Relaxed point defects in Cd3BeTe4 (P-43m)

Each is one defect in a periodic cell, named by the atoms that it adds and removes. Nearby atoms may have rearranged, and its site needn't be the most stable one. Unless it was free, the lattice is the bulk crystal's, which may come from another functional.

One Te vacancy (Be6Cd18Te23, charge +2), relaxed in r2SCAN+rVV10:
47
Lattice="-6.293 -6.293 6.293 -6.293 6.293 6.293 -6.293 0 -12.5861" pbc="T T T"
Te -7.738 1.384 -7.77
Cd -9.078 -2.792 -6.608
Be -12.58 0.003 -6.287
Be -6.242 0.067 -6.267
Cd -9.467 3.081 -6.291
Te -11.148 1.39 -4.858
Te -4.841 1.476 -4.855
Te -7.638 -1.35 -4.792
Cd -3.173 -0.027 -3.184
Cd -12.577 3.086 -3.181
Cd -9.419 0.053 -3.127
Cd -12.892 -2.787 -2.788
Te -11.209 4.858 -1.459
Te -4.843 -1.418 -1.42
Te -14.041 1.386 -1.439
Te -7.715 1.468 -1.432
Te -11.079 -1.345 -1.339
Be -6.306 -0.004 -0.012
Cd -9.448 3.15 -0.003
Cd -9.413 -3.136 0.059
Be -12.548 0.07 0.069
Te -14.049 -1.434 1.378
Te -4.89 1.426 1.422
Te -7.735 4.858 1.422
Te -7.711 -1.423 1.451
Te -11.12 1.459 1.477
Cd -6.293 -3.194 3.084
Cd -12.584 -3.13 3.138
Cd -3.229 -0.008 3.111
Cd -6.331 3.115 3.113
Cd -9.424 -0.02 3.164
Cd -12.515 3.16 3.162
Cd -15.388 -0.324 3.496
Te -7.748 -4.854 4.831
Te -4.844 4.819 4.833
Te -4.908 -1.489 4.856
Te -11.154 -1.433 4.851
Te -7.715 1.418 4.868
Te -13.948 1.505 4.925
Be -6.695 5.885 5.893
Cd -9.507 -3.191 6.274
Be -12.559 -0.013 6.316
Cd -9.458 3.111 6.26
Te -7.732 -1.489 7.673
Te -11.131 1.417 7.719
Te -7.756 4.827 7.751
Cd -9.453 -0.02 9.384

One Te vacancy (Be6Cd18Te23, charge -2), relaxed in r2SCAN+rVV10:
47
Lattice="-6.293 -6.293 6.293 -6.293 6.293 6.293 -6.293 0 -12.5861" pbc="T T T"
Cd -9.469 -0.094 -9.189
Te -7.597 1.584 -7.953
Te -11.044 -1.676 -7.428
Be -6.314 0.095 -6.463
Cd -9.339 3.158 -6.352
Be -12.558 -0.126 -6.17
Cd -9.484 -3.566 -5.556
Te -7.681 -1.356 -4.927
Te -11.097 1.463 -4.858
Te -4.911 1.527 -4.927
Te -13.82 -1.638 -4.665
Cd -12.341 -4.54 -4.539
Cd -3.271 0.026 -3.243
Cd -6.326 -3.073 -3.137
Cd -15.584 -0.097 -3.052
Cd -9.446 -0.066 -3.092
Cd -12.545 3.187 -3.117
Te -11.04 5.131 -1.696
Te -11.268 -1.503 -1.542
Te -4.855 -1.407 -1.383
Te -7.719 1.471 -1.411
Te -17.504 -1.31 -1.276
Te -14.022 1.534 -1.338
Cd -9.505 3.294 -0.152
Cd -9.459 -3.016 -0.069
Be -12.515 -0.001 -0.055
Be -0.323 0.036 0.062
Be -6.274 0.064 0.083
Te -11.12 1.534 1.405
Te -1.603 -1.522 1.485
Te -7.683 -1.428 1.501
Te -14.066 -1.303 1.457
Te -7.754 4.839 1.458
Te -4.813 1.443 1.572
Cd -15.815 0.723 2.699
Cd -12.64 -3.069 3.13
Cd -9.436 0.067 3.141
Cd -6.232 -3.14 3.26
Cd -6.268 3.201 3.26
Te -7.905 -4.839 4.795
Te -11.152 -1.394 4.884
Te -7.677 1.378 4.932
Te -14.006 1.472 4.902
Be -12.608 0.028 6.343
Cd -9.513 3.031 6.315
Cd -9.418 -3.051 6.404
Te -11.133 1.348 7.85

One Te vacancy (Be6Cd18Te23, charge -1, atomic moments summing to 0.5 μB), relaxed in r2SCAN+rVV10:
47
Lattice="-6.293 -6.293 6.293 -6.293 6.293 6.293 -6.293 0 -12.5861" pbc="T T T"
Cd -9.474 -0.061 -9.206
Te -7.561 1.564 -7.959
Te -11.057 -1.653 -7.474
Be -6.314 0.066 -6.436
Cd -9.329 3.142 -6.355
Be -12.553 -0.12 -6.176
Cd -9.548 -3.526 -5.683
Te -7.733 -1.395 -4.905
Te -11.088 1.454 -4.859
Te -4.918 1.516 -4.904
Te -13.806 -1.661 -4.68
Cd -12.235 -4.402 -4.407
Cd -3.255 0.041 -3.202
Cd -6.306 -3.076 -3.138
Cd -15.585 -0.1 -3.084
Cd -9.466 -0.067 -3.062
Cd -12.53 3.169 -3.111
Te -11.049 5.086 -1.648
Te -11.303 -1.513 -1.543
Te -4.853 -1.404 -1.38
Te -7.722 1.462 -1.406
Te -17.474 -1.329 -1.301
Te -14.049 1.522 -1.339
Cd -9.489 -3.013 -0.067
Be -12.529 0.002 -0.051
Cd -9.47 3.276 -0.107
Be -0.269 -0.016 0.002
Be -6.286 0.052 0.084
Te -11.124 1.526 1.406
Te -1.534 -1.465 1.502
Te -7.7 -1.437 1.495
Te -14.085 -1.293 1.453
Te -7.747 4.883 1.467
Te -4.827 1.445 1.565
Cd -15.874 0.601 2.746
Cd -12.655 -3.073 3.138
Cd -9.436 0.067 3.144
Cd -6.23 -3.146 3.219
Cd -6.295 3.197 3.244
Te -7.847 -4.817 4.851
Te -11.162 -1.393 4.873
Te -7.68 1.381 4.94
Te -14.052 1.489 4.858
Be -12.612 0.041 6.31
Cd -9.476 3.079 6.312
Cd -9.452 -3.042 6.408
Te -11.112 1.361 7.817

One Te vacancy (Be6Cd18Te23, charge -3, atomic moments summing to 0.5 μB), relaxed in r2SCAN+rVV10:
47
Lattice="-6.293 -6.293 6.293 -6.293 6.293 6.293 -6.293 0 -12.5861" pbc="T T T"
Cd -9.436 -0.026 -9.24
Te -7.541 1.593 -7.964
Te -11.047 -1.564 -7.515
Be -6.332 0.066 -6.431
Cd -9.299 3.131 -6.354
Be -12.567 -0.092 -6.198
Cd -9.615 -3.629 -5.659
Te -7.728 -1.387 -4.948
Te -11.105 1.477 -4.864
Te -4.937 1.539 -4.914
Te -13.785 -1.64 -4.689
Cd -12.155 -4.695 -4.512
Cd -3.265 0.047 -3.253
Cd -6.359 -3.066 -3.147
Cd -15.537 -0.111 -3.07
Cd -9.463 -0.078 -3.111
Cd -12.541 3.195 -3.11
Te -11.04 5.041 -1.579
Te -11.278 -1.494 -1.525
Te -4.854 -1.407 -1.403
Te -14.003 1.53 -1.353
Te -7.724 1.464 -1.421
Te -17.471 -1.31 -1.287
Cd -9.476 -3.023 -0.068
Cd -9.529 3.213 -0.088
Be -12.543 -0.013 -0.034
Be -0.292 0.064 0.022
Be -6.272 0.068 0.056
Te -1.582 -1.505 1.456
Te -7.685 -1.419 1.486
Te -14.127 -1.252 1.488
Te -11.149 1.484 1.464
Te -4.815 1.467 1.527
Te -7.757 4.825 1.464
Cd -15.934 0.793 2.854
Cd -12.684 -3.035 3.113
Cd -9.431 0.042 3.167
Cd -6.214 -3.114 3.251
Cd -6.236 3.217 3.261
Te -7.891 -4.825 4.771
Te -11.157 -1.409 4.898
Te -7.69 1.409 4.919
Te -13.986 1.479 4.94
Cd -9.516 3.047 6.329
Cd -9.386 -3.045 6.398
Be -12.597 0.024 6.366
Te -11.118 1.342 7.862

One interstitial Te atom (Be6Cd18Te25, charge -2), relaxed in r2SCAN+rVV10:
49
Lattice="-6.293 -6.293 6.293 -6.293 6.293 6.293 -6.293 0 -12.5861" pbc="T T T"
Cd -9.35 -0.046 -9.401
Te -7.653 1.622 -7.904
Te -11.165 -1.415 -7.707
Be -6.137 0.263 -6.509
Cd -9.384 3.133 -6.258
Cd -9.557 -3.079 -6.078
Te -11.484 -5.159 -5.167
Te -7.495 -1.066 -5.151
Te -13.958 -1.421 -4.829
Te -11.137 1.424 -4.842
Cd -3.282 -0.036 -3.321
Te -9.415 -3.206 -3.179
Cd -12.319 -3.047 -3.221
Cd -9.417 -0.149 -3.17
Cd -6.541 -3.04 -3.108
Cd -12.575 3.154 -3.131
Cd -15.597 -0.033 -2.974
Te -4.923 -1.427 -1.472
Te -7.735 1.416 -1.455
Te -11.073 4.935 -1.537
Te -14.096 1.618 -1.298
Te -11.346 -1.092 -1.18
Cd -9.303 -3.067 -0.23
Be -6.27 0.031 -0.002
Cd -9.496 3.127 -0.046
Be -12.718 0.221 0.198
Te -11.05 -4.657 1.3
Te -7.701 -1.412 1.42
Te -4.764 1.372 1.429
Te -14.088 -1.363 1.531
Te -7.733 4.679 1.521
Te -11.221 1.595 1.592
Cd -12.59 -3.144 3.13
Cd -9.517 -0.046 3.111
Cd -15.728 0.225 3.142
Cd -6.283 2.95 3.149
Cd -6.289 -3.162 3.152
Te -7.82 -4.977 4.689
Te -4.861 4.695 4.78
Te -11.041 -1.586 4.918
Te -7.807 1.372 4.864
Te -13.705 1.142 5.175
Be -6.496 6.04 6.078
Cd -9.273 -3.239 6.318
Be -6.308 0.029 6.299
Cd -9.616 3.036 6.255
Be -12.411 -0.252 6.524
Te -7.854 4.687 7.664
Te -11.069 1.31 7.901

One interstitial Te atom (Be6Cd18Te25, charge -1, atomic moments summing to 0.7 μB), relaxed in r2SCAN+rVV10:
49
Lattice="-6.293 -6.293 6.293 -6.293 6.293 6.293 -6.293 0 -12.5861" pbc="T T T"
Cd -9.361 -0.043 -9.409
Te -7.653 1.598 -7.884
Be -6.135 0.295 -6.466
Cd -9.382 3.131 -6.267
Cd -9.543 -3.066 -6.132
Te -11.451 -5.133 -5.128
Te -7.518 -1.085 -5.129
Te -13.968 -1.412 -4.836
Te -11.136 1.434 -4.841
Cd -3.239 -0.031 -3.267
Te -9.423 -3.204 -3.207
Cd -12.369 -3.03 -3.202
Cd -9.427 -0.097 -3.161
Cd -6.501 -3.022 -3.128
Cd -12.58 3.151 -3.127
Cd -15.642 -0.026 -3.025
Te -4.916 -1.42 -1.463
Te -7.737 1.429 -1.455
Te -11.102 4.933 -1.5
Te -14.112 1.594 -1.33
Te -11.331 -1.117 -1.192
Cd -9.309 -3.061 -0.201
Be -6.273 0.032 0.001
Cd -9.492 3.129 -0.035
Be -12.708 0.257 0.173
Te -11.029 -4.668 1.334
Te -7.7 -1.413 1.424
Te -4.771 1.376 1.428
Te -14.061 -1.363 1.497
Te -7.741 4.681 1.526
Te -11.213 1.586 1.583
Cd -12.583 -3.142 3.129
Cd -9.509 -0.047 3.118
Cd -15.731 0.17 3.141
Cd -6.284 2.953 3.148
Cd -6.289 -3.168 3.151
Te -7.757 -4.985 4.756
Te -4.849 4.693 4.778
Te -11.042 -1.592 4.911
Te -4.877 -1.411 4.872
Te -7.801 1.373 4.862
Te -13.732 1.165 5.124
Be -6.453 5.987 6.125
Cd -9.605 3.034 6.245
Cd -9.281 -3.242 6.324
Be -6.308 0.032 6.298
Be -12.455 -0.289 6.48
Te -7.855 4.677 7.68
Te -11.124 1.312 7.835

One interstitial Te atom (Be6Cd18Te25, charge -3, atomic moments summing to 0.5 μB), relaxed in r2SCAN+rVV10:
49
Lattice="-6.293 -6.293 6.293 -6.293 6.293 6.293 -6.293 0 -12.5861" pbc="T T T"
Cd -9.353 -0.04 -9.395
Te -7.643 1.631 -7.922
Te -11.164 -1.403 -7.694
Be -6.136 0.283 -6.505
Cd -9.373 3.126 -6.275
Cd -9.583 -3.083 -6.052
Te -11.506 -5.196 -5.162
Te -7.507 -1.027 -5.16
Te -11.128 1.42 -4.853
Te -13.951 -1.425 -4.836
Cd -3.313 -0.042 -3.322
Te -9.416 -3.217 -3.175
Cd -12.293 -3.027 -3.22
Cd -9.426 -0.156 -3.158
Cd -6.56 -3.016 -3.125
Cd -12.57 3.16 -3.143
Cd -15.569 -0.037 -2.965
Te -4.936 -1.43 -1.458
Te -11.079 4.939 -1.52
Te -7.74 1.42 -1.45
Te -14.102 1.645 -1.288
Te -11.355 -1.059 -1.162
Cd -9.276 -3.074 -0.261
Be -6.284 0.037 -0.004
Cd -9.505 3.119 -0.034
Be -12.727 0.246 0.198
Te -11.041 -4.634 1.286
Te -7.709 -1.399 1.408
Te -4.766 1.377 1.422
Te -14.088 -1.356 1.514
Te -7.741 4.671 1.532
Te -11.226 1.602 1.61
Cd -6.285 -3.161 3.143
Cd -12.585 -3.134 3.133
Cd -9.516 -0.041 3.11
Cd -6.28 2.944 3.147
Cd -15.724 0.217 3.15
Te -7.82 -5.011 4.676
Te -4.857 4.689 4.77
Te -11.023 -1.595 4.932
Te -7.804 1.377 4.868
Te -13.664 1.114 5.169
Be -6.509 6.025 6.07
Cd -9.245 -3.259 6.308
Be -6.302 0.032 6.3
Cd -9.64 3.019 6.26
Be -12.398 -0.271 6.535
Te -7.874 4.681 7.658
Te -11.059 1.274 7.909

Te in place of one Be atom (Be5Cd18Te25, charge +1, atomic moments summing to 0.6 μB), relaxed in r2SCAN+rVV10:
48
Lattice="-6.293 -6.293 6.293 -6.293 6.293 6.293 -6.293 0 -12.5861" pbc="T T T"
Te -7.698 1.39 -7.785
Cd -9.283 -3.018 -6.396
Be -6.265 0.016 -6.316
Cd -9.381 3.066 -6.308
Te -11.124 1.397 -4.879
Te -4.868 1.477 -4.934
Te -7.662 -1.384 -4.848
Te -10.768 -4.529 -4.52
Te -14.32 4.439 -4.545
Cd -3.257 -0.119 -3.319
Cd -15.699 -0.05 -3.164
Cd -9.422 -0.009 -3.151
Cd -12.611 -3.011 -3.011
Cd -12.45 2.968 -3.014
Te -4.845 -1.443 -1.458
Te -7.706 1.447 -1.477
Te -11.136 -1.338 -1.369
Te -14.041 1.362 -1.393
Te -11.135 4.833 -1.422
Be -6.28 0.023 -0.068
Cd -9.434 -3.104 -0.02
Cd -9.427 3.099 -0.01
Be -12.59 0.015 0.085
Te -14.023 -1.478 1.428
Te -7.727 -1.361 1.362
Te -4.798 1.395 1.362
Te -7.717 4.81 1.408
Te -11.148 1.453 1.461
Cd -6.166 -3.008 2.956
Cd -12.562 -3.152 3.131
Cd -9.435 -0.008 3.133
Cd -12.586 3.143 3.143
Cd -6.266 3.066 3.057
Cd -3.247 0.01 3.223
Cd -15.588 -0.129 3.273
Te -8.029 -4.532 4.44
Te -11.217 -1.361 4.82
Te -7.692 1.403 4.815
Te -4.762 4.699 4.755
Te -4.909 -1.46 4.906
Te -13.999 1.478 4.9
Cd -9.542 2.983 6.146
Cd -9.548 -3.024 6.276
Be -12.625 0.012 6.304
Be -6.318 -0.003 6.314
Te -6.678 -5.9 6.677
Te -7.717 -1.472 7.707
Te -11.152 1.359 7.741

Cd in place of one Te atom (Be6Cd19Te23, charge +4), relaxed in r2SCAN+rVV10:
48
Lattice="-6.293 -6.293 6.293 -6.293 6.293 6.293 -6.293 0 -12.5861" pbc="T T T"
Cd -6.339 -0.027 -9.511
Te -7.818 1.482 -7.688
Cd -9.09 -2.786 -6.579
Be -6.234 0.097 -6.206
Cd -9.674 3.356 -6.137
Te -11.106 1.373 -4.893
Te -4.806 1.507 -4.887
Te -7.628 -1.338 -4.805
Cd -3.157 0.006 -3.222
Cd -12.582 2.956 -3.186
Cd -6.201 -3.074 -3.138
Cd -9.408 0.037 -3.129
Cd -12.907 -2.674 -2.771
Te -7.617 1.417 -1.518
Te -4.788 -1.382 -1.438
Te -14.061 1.392 -1.411
Te -11.106 4.81 -1.402
Te -11.053 -1.322 -1.333
Cd -9.377 -3.113 0.044
Be -6.268 -0.008 -0.023
Be -12.515 0.101 0.04
Cd -9.204 2.918 0.134
Te -13.983 -1.428 1.364
Te -7.69 -1.387 1.416
Te -4.894 1.477 1.382
Te -7.741 4.893 1.382
Te -11.134 1.492 1.474
Cd -12.508 -3.109 3.126
Cd -6.306 -3.144 3.051
Cd -9.393 0.001 3.128
Cd -3.378 -0.002 3.108
Cd -6.328 3.162 3.067
Cd -15.238 -0.334 3.526
Te -7.772 -4.793 4.783
Te -11.132 -1.382 4.82
Te -7.657 1.438 4.824
Te -4.92 -1.508 4.874
Te -13.902 1.556 4.921
Be -6.748 5.927 5.77
Cd -9.67 2.87 6.028
Cd -9.519 -3.152 6.23
Be -12.549 -0.004 6.283
Be -6.285 0.013 6.277
Te -7.716 -1.489 7.631
Te -7.836 4.766 7.613
Te -11.172 1.383 7.761
Cd -9.376 0.008 9.332
Te -11.165 -1.377 11.039

Cd in place of one Te atom (Be6Cd19Te23, charge -2), relaxed in r2SCAN+rVV10:
48
Lattice="-6.293 -6.293 6.293 -6.293 6.293 6.293 -6.293 0 -12.5861" pbc="T T T"
Cd -9.509 -0.138 -9.338
Te -7.933 1.423 -7.599
Te -11.02 -1.67 -7.499
Be -6.36 -0.017 -6.352
Be -12.56 -0.17 -6.221
Cd -9.49 3.266 -6.16
Cd -9.252 -3.686 -5.853
Cd -11.705 -4.903 -5.248
Te -7.674 -1.467 -4.861
Te -4.989 1.517 -4.924
Te -11.163 1.408 -4.83
Te -13.813 -1.688 -4.699
Cd -9.654 -5.152 -3.383
Cd -3.337 -0.033 -3.318
Cd -15.612 -0.148 -3.157
Cd -9.434 -0.071 -3.156
Cd -6.295 -3.147 -3.08
Cd -12.5 3.247 -3.145
Cd -12.115 -3.694 -2.789
Te -11.071 5.108 -1.611
Te -13.906 1.417 -1.539
Te -4.836 -1.454 -1.388
Te -7.753 1.447 -1.441
Te -11.139 -1.414 -1.335
Be -0.315 -0.101 -0.283
Cd -9.575 3.225 -0.15
Be -12.622 -0.007 0.034
Be -6.293 0.016 0.004
Cd -9.39 -3.105 0.073
Te -11.153 1.475 1.441
Te -7.791 4.759 1.441
Te -7.665 -1.414 1.521
Te -4.817 1.383 1.452
Te -14.208 -1.189 1.565
Cd -12.731 -3.04 3.085
Cd -6.213 -3.158 3.243
Cd -9.476 0.007 3.171
Cd -6.309 3.035 3.15
Te -7.949 -4.881 4.652
Te -4.934 4.821 4.803
Te -11.162 -1.487 4.892
Te -7.705 1.327 4.93
Te -13.982 1.437 4.966
Cd -9.368 -3.136 6.359
Be -12.605 -0.076 6.354
Cd -9.478 3.02 6.352
Te -7.815 4.81 7.691
Te -11.153 1.323 7.813

Cd in place of one Te atom (Be6Cd19Te23, charge -4), relaxed in r2SCAN+rVV10:
48
Lattice="-6.293 -6.293 6.293 -6.293 6.293 6.293 -6.293 0 -12.5861" pbc="T T T"
Cd -9.336 0.041 -9.403
Te -7.562 1.566 -7.879
Te -11.083 -1.347 -7.718
Be -6.306 0.013 -6.42
Cd -9.307 3.091 -6.315
Cd -9.74 -3.156 -5.659
Cd -11.357 -5.258 -5.309
Te -4.858 1.462 -4.972
Te -11.139 1.459 -4.894
Te -13.89 -1.457 -4.766
Te -7.678 -1.311 -4.848
Cd -11.741 -3.331 -3.411
Cd -3.205 0.031 -3.253
Cd -6.366 -3.102 -3.126
Cd -15.592 -0.013 -3.064
Cd -9.474 0.017 -3.118
Cd -12.609 3.021 -3.051
Te -11.129 4.879 -1.496
Te -4.841 -1.435 -1.436
Te -7.696 1.479 -1.427
Te -11.21 -1.307 -1.342
Te -14.148 1.554 -1.239
Cd -9.563 3.12 -0.051
Cd -9.426 -3.054 -0.041
Be -6.267 0.023 -0.023
Be -12.715 0.027 0.077
Te -4.76 1.399 1.352
Te -7.767 4.77 1.422
Te -7.676 -1.396 1.467
Te -11.204 1.44 1.512
Te -14.164 -1.333 1.559
Cd -12.615 -3.103 3.026
Cd -16.008 0.662 3.064
Cd -6.249 3.03 3.051
Cd -6.219 -3.112 3.246
Cd -9.465 -0.008 3.167
Te -4.852 4.701 4.746
Te -7.793 -4.916 4.774
Te -7.766 1.461 4.848
Te -11.142 -1.477 4.891
Te -13.961 1.436 4.957
Be -6.478 6.007 6.08
Cd -9.298 -3.086 6.335
Be -6.313 -0.002 6.274
Be -12.58 -0.037 6.353
Cd -9.542 3.06 6.372
Te -7.789 4.725 7.722
Te -11.175 1.344 7.845

Be in place of one Te atom (Be7Cd18Te23, charge +2), relaxed in r2SCAN+rVV10:
48
Lattice="-6.293 -6.293 6.293 -6.293 6.293 6.293 -6.293 0 -12.5861" pbc="T T T"
Te -7.41 -1.1 -10.979
Be -6.107 0.226 -9.322
Te -7.714 1.439 -7.748
Cd -9.066 -2.855 -6.545
Be -12.542 -0.076 -6.239
Be -6.335 0.035 -6.21
Cd -9.421 3.335 -6.194
Te -11.031 1.409 -4.935
Te -4.935 1.587 -4.892
Te -13.739 -1.675 -4.775
Te -7.676 -1.39 -4.707
Cd -11.956 -3.527 -3.281
Cd -3.251 0.069 -3.275
Cd -12.459 3.037 -3.183
Cd -9.508 -0.011 -3.034
Te -14.03 1.398 -1.514
Te -7.672 1.457 -1.506
Te -11.186 4.961 -1.45
Te -11.231 -1.48 -1.404
Te -4.792 -1.386 -1.423
Cd -9.383 -3.066 0.009
Be -12.651 0.003 0.03
Be -6.275 0.04 -0.01
Cd -9.335 3.088 0.001
Te -7.683 -1.367 1.445
Te -11.156 1.48 1.38
Te -4.832 1.498 1.376
Te -7.77 4.895 1.411
Te -14.251 -1.119 1.57
Cd -6.266 -3.182 3.029
Cd -16.155 0.697 3.016
Cd -12.695 -2.961 3.084
Cd -9.432 0.059 3.133
Cd -6.321 3.145 3.076
Cd -3.301 0.059 3.177
Cd -12.528 3.103 3.224
Te -7.787 -4.809 4.739
Te -11.126 -1.411 4.832
Te -14.077 1.44 4.845
Te -4.877 -1.537 4.86
Te -7.639 1.424 4.896
Be -6.59 6.037 5.802
Cd -9.576 2.969 6.112
Be -12.607 -0.02 6.235
Cd -9.376 -3.056 6.302
Te -11.121 1.337 7.721
Cd -9.288 -0.133 9.274
Te -11.104 -1.424 11.035

Be in place of one Te atom (Be7Cd18Te23, charge +4), relaxed in r2SCAN+rVV10:
48
Lattice="-6.293 -6.293 6.293 -6.293 6.293 6.293 -6.293 0 -12.5861" pbc="T T T"
Te -7.628 -1.323 -11.067
Be -6.644 -0.311 -9.119
Te -7.706 1.406 -7.825
Cd -9.06 -2.765 -6.584
Be -6.212 0.126 -6.215
Cd -9.641 3.321 -6.207
Te -11.058 1.361 -4.926
Te -4.793 1.538 -4.89
Te -7.58 -1.324 -4.811
Cd -3.151 0.026 -3.227
Cd -12.55 2.909 -3.215
Cd -6.156 -3.063 -3.122
Cd -9.369 0.037 -3.137
Cd -12.819 -2.714 -2.868
Te -11.199 4.939 -1.554
Te -7.63 1.463 -1.519
Te -4.761 -1.354 -1.415
Te -11.04 -1.322 -1.365
Te -14.057 1.398 -1.431
Cd -9.352 -3.084 0.038
Be -6.271 0.028 -0.033
Be -12.513 0.096 0.006
Cd -9.257 2.984 0.091
Te -13.979 -1.439 1.316
Te -7.754 4.932 1.338
Te -7.683 -1.35 1.425
Te -11.137 1.506 1.44
Te -4.894 1.518 1.36
Cd -6.304 -3.138 3.037
Cd -6.354 3.195 3.033
Cd -12.506 -3.08 3.119
Cd -3.431 0.008 3.088
Cd -9.383 0.065 3.135
Cd -15.286 -0.245 3.4
Te -7.746 -4.792 4.783
Te -11.115 -1.357 4.804
Te -4.917 -1.509 4.874
Te -7.654 1.502 4.851
Te -13.914 1.567 4.885
Be -6.629 6.021 5.84
Cd -9.553 3.019 6.148
Cd -9.491 -3.13 6.206
Be -12.536 0.03 6.25
Be -6.275 0.032 6.259
Te -7.709 -1.459 7.617
Te -11.149 1.43 7.725
Cd -9.384 0.028 9.31
Te -11.155 -1.375 11.017

Be in place of one Te atom (Be7Cd18Te23, charge +3, atomic moments summing to 0.5 μB), relaxed in r2SCAN+rVV10:
48
Lattice="-6.293 -6.293 6.293 -6.293 6.293 6.293 -6.293 0 -12.5861" pbc="T T T"
Te -7.673 -1.358 -11.102
Be -7.104 -0.787 -8.798
Te -7.674 1.425 -7.82
Cd -8.629 -2.327 -7.134
Cd -9.553 3.194 -6.284
Be -6.16 0.166 -6.179
Te -11.105 1.395 -4.902
Te -7.551 -1.29 -4.823
Cd -3.132 0.012 -3.205
Cd -9.362 0.05 -3.183
Cd -12.616 2.881 -3.142
Cd -12.807 -2.732 -2.883
Te -7.667 1.489 -1.505
Te -11.172 4.966 -1.543
Te -4.784 -1.363 -1.422
Te -11.014 -1.324 -1.392
Te -14.105 1.345 -1.35
Cd -9.316 -3.067 0.006
Be -12.497 0.06 0.01
Be -6.273 0.053 -0.044
Cd -9.379 3.073 -0.004
Te -13.98 -1.473 1.313
Te -7.759 4.917 1.328
Te -11.024 -4.712 1.426
Te -7.674 -1.333 1.424
Te -11.12 1.483 1.436
Te -4.881 1.521 1.362
Cd -6.368 3.186 3.037
Cd -12.512 -3.084 3.131
Cd -6.283 -3.111 3.05
Cd -3.47 -0.02 3.127
Cd -9.384 0.064 3.145
Cd -12.456 3.226 3.132
Cd -15.308 -0.243 3.368
Te -7.715 -4.806 4.791
Te -11.107 -1.366 4.818
Te -4.95 -1.519 4.941
Te -7.697 1.523 4.864
Te -13.897 1.553 4.859
Be -6.599 6.005 5.866
Cd -9.461 -3.137 6.213
Be -12.532 0.037 6.258
Be -6.299 0.061 6.262
Cd -9.504 3.112 6.257
Te -7.724 -1.436 7.632
Te -11.144 1.444 7.73
Cd -9.406 0.025 9.344
Te -11.141 -1.425 11.04

Be in place of one Te atom (Be7Cd18Te23, charge +1, atomic moments summing to 0.5 μB), relaxed in r2SCAN+rVV10:
48
Lattice="-6.293 -6.293 6.293 -6.293 6.293 6.293 -6.293 0 -12.5861" pbc="T T T"
Te -7.47 -1.154 -10.988
Be -6.16 0.252 -9.328
Te -7.735 1.477 -7.734
Te -11.042 -1.632 -7.554
Be -12.515 -0.1 -6.265
Be -6.295 0.031 -6.29
Cd -9.471 3.308 -6.174
Cd -9.455 -3.407 -5.851
Te -7.648 -1.429 -4.853
Te -11.077 1.419 -4.883
Te -4.927 1.585 -4.91
Te -13.811 -1.621 -4.79
Cd -12.043 -3.494 -3.393
Cd -3.253 0.072 -3.276
Cd -15.559 -0.028 -3.243
Cd -6.263 -3.138 -3.092
Cd -9.397 -0.052 -3.127
Cd -12.439 3.077 -3.075
Te -11.065 5.096 -1.579
Te -11.173 -1.491 -1.487
Te -7.662 1.457 -1.497
Te -4.77 -1.397 -1.411
Te -14.051 1.497 -1.434
Be -12.636 -0.019 -0.075
Cd -9.358 -3.105 -0.044
Be -6.262 0.032 0.002
Cd -9.36 3.095 -0.011
Te -7.675 -1.395 1.443
Te -11.167 1.475 1.36
Te -4.819 1.45 1.439
Te -7.765 4.912 1.383
Te -14.191 -1.168 1.501
Cd -16.099 0.948 2.558
Cd -6.197 -3.096 3.123
Cd -12.677 -2.972 3.082
Cd -9.427 0.07 3.105
Cd -6.319 3.169 3.073
Cd -3.301 -0.009 3.281
Te -7.787 -4.796 4.74
Te -14.098 1.409 4.75
Te -11.119 -1.396 4.832
Te -7.633 1.422 4.885
Be -6.624 6.037 5.825
Be -12.609 0.034 6.203
Cd -9.496 3.019 6.192
Cd -9.412 -3.083 6.318
Te -11.128 1.387 7.74
Te -11.117 -1.395 11.051
